Relaxed structures: amorphous Nb76Ge13Ga11 oxide

A learned potential made each cell by melting and quenching, and DFT then relaxed it at 0 K.

A cell of the glass, with its volume free (Ga3Ge4Nb23O70), relaxed in r2SCAN+rVV10:
100
Lattice="11.4886 0 0 0 11.4886 0 0 0 11.4886" pbc="T T T"
Nb 8.315 0.789 0.04
Nb 9.73 5.907 0.113
O 7.981 6.907 0.064
O 1.479 3.727 0.386
Nb 3.648 9.906 0.622
O 1.859 10.321 0.687
O 9.928 1.275 0.787
Nb 0.091 2.497 0.908
O 5.885 8.91 0.867
O 10.393 7.364 1.131
Ge 10.244 9.099 1.09
O 1.326 1.264 1.41
O 5.105 2.624 1.354
O 3.462 8.162 1.426
O 8.525 9.29 1.456
O 7.171 0.23 1.653
O 8.967 5.029 1.786
O 4.388 11.145 1.767
O 5.631 6.237 2.09
Ga 5.486 1.043 2.182
Nb 5.079 7.825 2.364
O 11.218 9.653 2.398
Nb 1.091 11.004 2.395
O 11.014 3.379 2.462
Ga 7.672 10.267 2.768
O 11.269 0.721 3.345
Nb 9.538 4.278 3.342
O 8.604 2.269 3.397
O 6.374 9.1 3.464
O 2.252 10.58 3.579
O 5.888 1.421 3.928
O 10.27 5.79 4.149
O 8.731 10.937 4.125
O 4.313 7.831 4.293
O 1.166 7.371 4.396
Nb 9.961 1.164 4.481
O 7.891 4.366 4.464
Nb 7.12 2.5 4.761
O 3.326 5.127 4.836
O 2.972 2.324 4.89
Ga 2.813 6.861 5.006
O 10.449 2.906 5.05
O 6.818 6.644 5.08
Ge 11.129 7.029 5.107
O 10.109 8.516 5.074
Nb 6.069 8.27 5.297
O 0.866 4.57 5.787
Nb 2.664 3.698 5.869
O 7.427 9.415 5.906
O 10.485 11.436 5.862
O 8.172 1.528 5.957
Nb 9.279 9.96 5.951
O 6.252 3.575 6.052
Nb 7.57 5.315 6.382
Nb 10.997 3.85 6.848
O 9.081 4.357 6.832
O 10.914 6.431 6.757
O 2.505 7.063 6.845
O 5.154 8.107 6.917
O 8.385 6.896 7.146
O 1.132 2.539 7.195
O 3.888 3.92 7.401
O 9.969 9.18 7.624
O 4.892 1.594 7.728
O 10.25 2.066 7.696
O 8.582 11.128 7.685
Ge 8.593 1.435 7.893
O 6.443 5.213 7.869
O 3.428 10.2 7.905
Nb 5.568 3.479 8.082
Nb 9.853 7.242 8.312
O 7.278 2.479 8.362
O 5.796 10.554 8.539
Nb 0.642 1.342 8.647
O 11.273 4.435 8.594
Nb 1.963 6.968 8.573
Nb 4.705 8.99 8.552
Nb 4.292 0.291 8.842
O 11.277 11.142 8.767
O 0.251 7.665 8.865
O 2.389 0.868 8.988
O 2.177 5.24 9.296
Nb 9.614 10.347 9.338
O 3.301 7.861 9.439
O 8.902 8.513 9.634
O 9.081 0.852 9.713
O 9.445 6.027 9.654
O 6.106 8.15 9.737
O 5.215 3.744 9.955
O 0.309 2.286 10.203
Nb 0.709 4.517 10.33
O 4.111 10.116 10.359
O 4.897 1.068 10.504
O 7.871 10.487 10.686
O 0.193 6.128 10.995
Nb 7.287 8.555 11.071
O 10.503 10.019 11.09
Ge 5.526 2.554 11.177
O 7.314 2.303 11.279
O 10.379 4.07 11.346

A cell of the glass, with its volume free (Ga3Ge4Nb23O70), relaxed in r2SCAN+rVV10:
100
Lattice="11.4982 0 0 0 11.4982 0 0 0 11.4982" pbc="T T T"
Nb 4.029 8.857 0.22
Nb 6.288 6.804 0.421
Ga 1.426 11.088 0.661
O 8.106 11.065 0.765
O 10.005 7.392 0.949
O 1.498 7.095 0.96
O 2.944 10.088 1.029
Nb 0.072 6.13 1.119
O 1.525 1.352 1.234
Ge 6.921 9.893 1.216
O 0.481 4.209 1.431
O 4.906 7.738 1.481
O 7.545 8.262 1.478
O 10.124 1.758 1.606
O 0.012 10.425 1.585
O 6.856 5.639 1.732
Ga 8.531 0.905 1.892
Nb 0.267 2.449 2.004
O 7.324 2.247 2.245
O 5.946 10.482 2.575
Nb 9.407 7.749 2.659
O 10.627 6.099 2.999
Ge 0.302 9.954 3.206
O 4.573 5.804 3.294
O 11.241 8.289 3.37
O 9.005 9.489 3.356
Nb 6.493 5.291 3.622
O 1.756 6.043 3.634
O 1.971 9.85 3.72
O 8.205 0.522 3.764
O 5.739 3.569 3.847
O 8.085 4.263 3.819
O 8.129 6.854 3.787
O 0.389 2.425 3.876
Nb 7.37 2.501 4.089
O 10.885 11.082 4.222
Nb 5.828 10.806 4.416
Nb 3.365 5.827 4.653
Nb 0.205 6.485 4.722
O 5.871 1.144 4.888
Nb 9.146 10.659 4.866
O 9.252 2.482 5.063
O 4.257 10.094 5.062
O 11.139 4.762 5.192
O 7.176 9.855 5.174
O 6.445 6.195 5.336
Nb 10.946 2.895 5.545
O 10.012 7.223 5.538
O 3.767 7.491 5.523
Nb 2.442 9.368 5.516
Ge 8.209 6.658 5.627
O 0.985 8.115 5.649
O 3.868 4.361 5.678
O 3.456 1.352 6.013
O 6.701 3.135 6.216
O 1.759 5.769 6.191
O 1.554 10.843 6.232
O 8.625 5.088 6.335
O 9.876 9.726 6.334
O 8.294 0.327 6.395
O 1.502 3.032 6.48
O 11.274 1.227 6.6
Nb 4.981 2.334 6.652
Nb 1.829 1.103 7.041
O 8.161 7.713 7.085
Nb 2.431 4.483 7.401
Ga 4.146 7.57 7.361
Nb 10.461 8.249 7.44
O 3.105 9.049 7.427
O 10.437 3.492 7.481
Nb 7.793 4.16 7.701
O 5.856 1.146 7.79
O 3.827 3.142 7.931
O 10.868 6.458 7.944
Nb 7.744 0.501 8.073
O 6.169 4.866 8.173
O 0.463 9.098 8.203
O 2.824 0.057 8.339
O 3.728 5.96 8.279
O 5.757 7.53 8.311
O 8.208 2.385 8.395
Nb 10.606 1.868 8.606
O 1.188 4.579 8.745
O 7.098 10.25 8.697
O 0.936 1.577 8.758
Nb 7.561 8.45 8.797
O 9.498 0.325 8.917
O 9.444 8.668 8.986
Nb 1.976 9.989 8.976
O 8.823 5.042 9.065
Nb 10.742 4.943 9.161
Ge 5.262 5.995 9.312
O 10.57 3.092 9.994
O 3.073 8.938 10.037
O 7.35 7.686 10.45
O 1.125 10.8 10.391
O 6.179 5.296 10.683
O 4.638 7.08 10.712
O 11.112 5.737 10.77
O 5.652 9.797 11.443

A cell of the glass, with its volume free (Ga4Ge4Nb22O69), relaxed in r2SCAN+rVV10:
99
Lattice="11.2191 0 0 0 11.2191 0 0 0 11.2191" pbc="T T T"
O 7.174 2.886 0.278
Nb 3.278 7.684 0.257
Nb 0.152 8.071 0.336
O 1.541 6.501 0.379
O 9.615 2.441 0.846
O 5.8 11.217 0.805
O 0.941 1.726 0.866
Nb 2.87 2.269 0.979
O 3.824 6.142 1.273
O 11.123 4.513 1.394
O 10.258 6.969 1.538
O 3.696 8.944 1.544
O 3.026 0.429 1.556
O 6.446 5.113 1.653
O 4.193 3.414 1.789
Nb 4.54 10.664 2.011
Nb 11.072 2.583 2.089
O 0.89 8.65 2.17
Nb 4.804 5.139 2.511
O 1.821 2.929 2.811
Nb 10.377 5.714 2.943
O 8.662 4.967 3.231
O 5.268 6.892 3.329
O 5.552 9.604 3.266
O 4.705 0.785 3.419
O 10.38 1.454 3.408
O 1.371 5.942 3.358
O 11.011 3.959 3.84
O 7.463 1.324 3.882
Nb 1.157 7.962 3.86
O 3.598 4.821 4.092
O 10.622 7.063 4.215
Nb 1.709 4.212 4.259
O 5.967 4.433 4.291
O 3.019 8.039 4.472
Nb 4.912 8.246 4.508
Nb 6.039 0.497 4.696
Ga 9.101 1.712 4.653
Ge 7.69 4.676 4.687
O 7.467 10.212 4.847
O 0.626 9.241 5.058
O 2.921 2.88 5.375
O 7.915 6.232 5.436
O 8.339 3.232 5.523
O 4.938 10.183 5.602
O 5.501 2.114 5.749
Nb 4.561 4.058 5.801
O 5.859 7.533 5.895
O 1.26 4.819 6.034
O 9.474 0.537 6.096
O 9.354 8.575 6.404
Nb 8.283 10.159 6.469
O 3.784 5.592 6.558
Ga 0.016 8.851 6.756
O 6.733 0.419 6.851
O 6.188 4.179 6.878
Ga 2.511 1.985 6.985
Nb 7.538 7.172 7.062
O 0.716 1.831 7.237
O 1.025 7.372 7.219
Nb 6.996 2.445 7.278
O 3.48 0.462 7.406
O 6.967 9.122 7.425
Nb 1.986 5.818 7.508
Nb 4.891 10.512 7.505
O 8.675 5.684 7.701
O 3.502 3.348 7.784
O 4.165 8.811 7.832
O 0.193 10.376 7.755
Nb 10.527 0.822 7.929
O 8.738 2.109 8.049
O 6.187 6.632 8.321
O 8.962 10.566 8.433
O 5.973 2.249 8.745
Ge 4.674 7.385 8.737
O 8.765 7.741 8.829
O 1.13 4.908 8.853
O 3.195 6.503 8.996
O 5.478 10.877 9.272
Ga 4.394 3.057 9.353
O 7.931 4.057 9.515
Nb 9.116 5.786 9.523
Ge 8.84 9.288 9.638
O 10.499 1.413 9.69
O 10.229 4.202 10.144
O 5.057 4.564 10.176
O 10.763 6.688 10.188
Nb 8.893 2.447 10.323
O 7.982 0.796 10.372
O 4.793 7.974 10.413
Ge 6.652 10.942 10.53
O 3.723 1.902 10.591
O 7.412 9.377 10.639
Nb 0.74 4.938 10.793
O 7.871 6.16 10.837
O 1.793 8.755 10.82
O 10.197 9.295 10.765
Nb 6.681 4.566 11.051
O 2.138 3.853 11.151

A cell of the glass, with its volume free (Ga3Ge4Nb23O70), relaxed in r2SCAN+rVV10:
100
Lattice="11.8279 0 0 0 11.8279 0 0 0 11.8279" pbc="T T T"
O 2.444 10.55 0.142
O 0.623 4.653 0.599
Ge 3.966 9.478 0.626
Nb 10.442 0.82 0.671
O 8.773 4.683 0.697
O 8.963 7.669 0.675
O 3.565 4.658 0.897
O 0.416 0.742 1.231
Nb 8.033 6.322 1.228
O 2.673 8.371 1.203
Ga 8.012 3.115 1.31
Nb 1.042 9.342 1.308
Ga 2.08 3.754 1.413
O 6.236 4.753 1.422
O 4.757 10.887 1.371
O 5.177 8.354 1.554
O 9.405 1.934 1.666
O 2.961 0.811 1.773
O 0.079 7.79 2.008
O 10.058 11.071 2.064
O 1.161 10.567 2.629
O 1.579 2.82 2.892
O 7.021 3.043 2.913
O 9.411 6.039 2.852
O 6.785 6.708 2.855
Nb 1.32 0.969 3.031
Nb 4.159 11.623 3.047
O 7.36 9.477 3.2
Nb 10.733 7.173 3.322
Nb 5.813 8.505 3.283
O 7.915 0.238 3.398
Nb 9.05 10.488 3.43
Nb 6.227 4.817 3.524
O 5.375 0.978 3.679
O 4.541 4.967 3.71
O 9.861 8.706 3.783
O 4.564 9.883 3.785
O 2.659 0.285 4.187
O 11.67 0.96 4.224
Nb 7.144 1.623 4.359
O 8.711 2.627 4.743
O 11.768 6.548 4.795
O 5.498 7.713 5.117
O 9.717 10.985 5.114
O 7.124 5.571 5.162
O 5.991 3.152 5.298
O 11.028 3.936 5.328
Ge 11.004 0.214 5.659
O 7.167 0.759 6.074
Ge 9.769 2.979 6.051
Ge 11.65 5.385 6.096
O 3.477 3.848 6.367
Nb 6.453 6.781 6.4
O 0.381 11.115 6.479
O 10.231 1.408 6.686
O 7.981 7.77 6.738
Nb 5.199 3.482 6.96
O 1.21 4.848 6.96
O 10.574 6.016 7.325
O 1.141 1.788 7.435
O 9.039 3.816 7.395
O 5.742 5.202 7.413
Nb 2.079 3.289 7.704
O 7.995 10.329 7.846
Nb 7.288 0.244 7.903
O 2.888 11.491 8.054
O 3.838 2.396 8.205
O 6.34 2.375 8.163
Nb 1.056 11.509 8.236
O 5.989 7.717 8.35
O 5.65 11.58 8.477
Nb 8.132 8.543 8.605
Nb 9.563 5.152 8.7
Ga 4.134 0.696 8.866
O 10.947 11.736 8.881
O 8.506 6.6 9.061
O 0.775 9.887 9.148
O 9.892 8.928 9.189
O 8.139 1.096 9.33
O 1.642 3.74 9.485
O 8.333 4.018 9.862
O 10.969 4.804 9.887
Nb 7.166 2.672 10.011
Nb 10.887 10.289 10.022
O 1.354 0.554 10.103
Nb 5.62 7.74 10.218
O 7.307 8.817 10.237
O 5.517 3.734 10.527
O 4.34 6.344 10.462
O 4.066 0.806 10.701
O 4.561 9.152 10.807
Nb 0.33 3.663 10.912
O 10.984 2.256 11.227
O 9.806 11.475 11.201
O 6.536 6.568 11.547
Nb 2.463 0.661 11.573
Nb 5.062 5.051 11.73
O 11.728 9.762 11.705
O 7.265 2.132 11.768
O 1.921 2.542 11.809

A cell of the glass, with its volume free (Ga3Ge4Nb23O70), relaxed in r2SCAN+rVV10:
100
Lattice="11.5159 0 0 0 11.5159 0 0 0 11.5159" pbc="T T T"
O 8.861 6.564 0.167
O 9.764 11.035 0.334
O 7.017 11.444 0.257
O 4.979 1.825 0.662
O 7.882 9.057 0.746
O 3.058 0.139 0.798
Nb 2.358 4.009 0.859
O 9.872 4.356 0.994
O 3.896 5.075 1.006
Nb 10.666 6.151 1.016
Ga 7.198 7.314 1.023
O 10.351 1.727 1.213
O 0.85 5.006 1.18
O 0.737 7.743 1.397
O 0.607 11.039 1.637
Nb 6.852 10.367 1.921
O 2.542 2.65 2.046
O 7.796 2.12 2.141
O 5.816 8.64 2.079
Nb 3.928 1.138 2.232
Nb 10.316 11.401 2.183
Nb 9.637 3.177 2.39
O 5.311 11.324 2.375
O 6.991 6.317 2.55
O 10.162 6.954 2.522
O 8.482 11.076 2.569
O 5.062 2.374 3.244
Nb 0.316 8.359 3.168
O 10.55 9.714 3.233
O 8.152 4.136 3.268
O 10.282 1.382 3.635
O 10.714 4.147 3.579
O 2.942 0.296 3.664
Nb 6.858 2.413 3.738
Ga 5.68 8.416 3.898
O 1.695 9.376 3.969
O 6.981 9.744 3.964
Nb 7.292 5.615 4.226
O 6.919 0.691 4.508
O 0.309 7.017 4.451
Ga 10.63 5.644 4.687
O 8.928 6.437 4.777
O 4.322 9.294 4.788
O 6.308 4.004 4.905
O 6.291 7.122 5.022
Nb 2.961 10.457 5.008
Ge 9.803 1.554 5.349
O 8.397 2.62 5.258
Nb 7.557 10.684 5.526
O 9.21 0.002 5.899
O 8.405 8.98 5.92
O 3.911 0.359 6.117
O 10.981 2.196 6.404
O 10.784 4.953 6.397
O 7.545 5.399 6.48
O 6.151 1.889 6.742
Nb 7.937 7.335 6.666
Nb 7.233 3.503 6.818
O 2.149 10.092 6.753
O 6.315 10.57 6.956
Nb 4.709 1.039 7.648
Nb 10.741 3.697 7.706
O 6.594 7.983 7.728
O 8.781 3.188 7.773
O 9.381 7.12 7.817
O 1.104 3.487 8.153
O 6.009 3.946 8.178
O 4.1 8.557 8.333
Ge 5.659 9.454 8.275
O 3.262 1.983 8.352
Nb 2.607 9.732 8.562
O 4.412 10.882 8.605
O 1.327 8.309 8.857
O 10.972 2.058 9.195
O 10.234 4.932 9.18
Nb 1.544 2.074 9.325
O 1.813 11.504 9.28
O 5.903 1.384 9.45
O 7.567 5.862 9.443
O 9.175 11.432 9.541
Ge 6.143 4.83 9.659
O 4.512 5.454 9.742
Nb 9.306 6.496 9.659
O 6.691 9.788 9.661
O 9.178 8.541 9.918
Nb 8.325 10.015 10.538
Nb 10.01 1.219 10.681
O 2.252 3.244 10.656
O 11.172 6.812 10.694
Nb 1.192 8.071 10.735
O 2.657 9.564 10.661
O 8.506 2.184 10.844
O 0.678 1.226 11.042
O 6.435 3.77 11.001
O 0.231 9.636 11.046
Nb 6.477 1.825 11.088
O 2.714 6.996 11.125
Ge 4.296 6.296 11.264
O 5.842 7.024 11.364
Nb 1.542 11.069 11.435

A cell of the glass, with its volume free (Ga3Ge4Nb23O70), relaxed in r2SCAN+rVV10:
100
Lattice="11.1039 0 0 0 11.1039 0 0 0 11.1039" pbc="T T T"
O 1.587 3.084 0.038
O 2.471 10.252 0.114
O 5.3 10.904 0.172
O 8.112 9.914 0.518
Nb 5.317 6.691 0.633
O 8.484 1.619 0.694
O 0.901 6.59 0.682
Nb 9.537 10.984 0.962
Ge 3.746 11.077 0.988
O 3.295 1.621 1.11
O 3.495 6.39 1.052
O 9.044 3.922 1.246
O 5.56 8.561 1.393
Nb 1.893 2.745 1.866
O 0.687 4.479 2.064
O 6.003 5.891 2.115
O 10.679 10.091 2.104
O 0.449 1.625 2.334
Nb 1.974 6.053 2.269
O 2.982 4.288 2.523
Nb 8.475 2.511 2.618
Ga 10.038 4.947 2.566
O 4.097 10.517 2.652
O 9.097 0.675 2.791
O 2.146 7.975 2.906
O 6.78 3.217 2.968
Ge 5.4 9.332 2.967
O 8.437 5.678 3.311
O 11.001 6.46 3.288
O 6.956 9.987 3.339
O 2.915 2.076 3.618
Nb 11.02 0.214 3.721
O 9.664 3.422 3.733
Nb 6.748 5.343 3.897
O 4.78 7.985 3.898
O 1.641 10.943 3.976
O 5.016 4.225 4.179
O 2.686 5.984 4.2
O 7.641 1.527 4.458
Nb 2.994 7.988 4.57
O 5.287 0.64 4.735
O 1.25 3.641 4.732
Nb 3.061 3.983 4.658
O 9.675 10.178 4.728
Nb 3.343 0.612 4.848
Nb 5.935 2.561 4.884
Nb 7.93 10.746 4.865
Ge 10.649 6.77 4.984
O 10.735 1.505 5.085
O 6.583 6.64 5.167
O 3.325 9.728 5.154
O 7.133 4.092 5.445
O 0.8 8.018 5.375
O 4.069 2.532 5.707
O 9.198 7.505 5.659
O 10.631 5.244 5.823
O 7.051 9.246 5.829
Nb 10.752 3.294 5.866
O 3.196 4.866 6.376
O 2.478 0.737 6.468
Nb 7.538 7.634 6.562
O 7.933 0.191 6.737
O 6.439 2.212 6.737
O 2.984 7.683 6.655
O 9.089 3.219 6.899
Nb 1.213 8.562 7.239
O 0.652 3.004 7.368
O 7.644 5.725 7.549
O 5.62 7.64 7.489
Nb 7.434 3.777 7.588
Ge 3.882 4.535 7.926
O 0.398 10.073 7.933
Ga 3.189 1.412 8.011
O 5.567 4.231 7.982
Nb 6.709 0.728 8.066
O 0.413 7.214 8.104
O 4.836 0.652 8.205
Nb 4.07 7.747 8.386
O 8.127 7.886 8.415
O 2.584 9.115 8.649
O 3.045 3.176 8.656
O 3.541 6.021 8.869
O 7.496 2.085 9.056
O 6.909 10.195 9.107
O 1.772 1.036 9.201
Nb 0.934 3.174 9.364
O 0.817 5.039 9.433
O 8.114 4.379 9.469
Nb 7.744 6.35 9.518
O 10.338 2.691 9.756
Nb 1.173 10.377 9.796
Nb 0.158 6.772 10.13
O 4.854 8.326 10.061
O 0.343 8.647 10.233
O 5.979 5.678 10.291
O 9.467 6.397 10.393
O 10.76 0.083 10.635
Ga 8.758 3.05 10.609
Nb 6.434 9.472 10.732
O 7.163 7.637 10.908
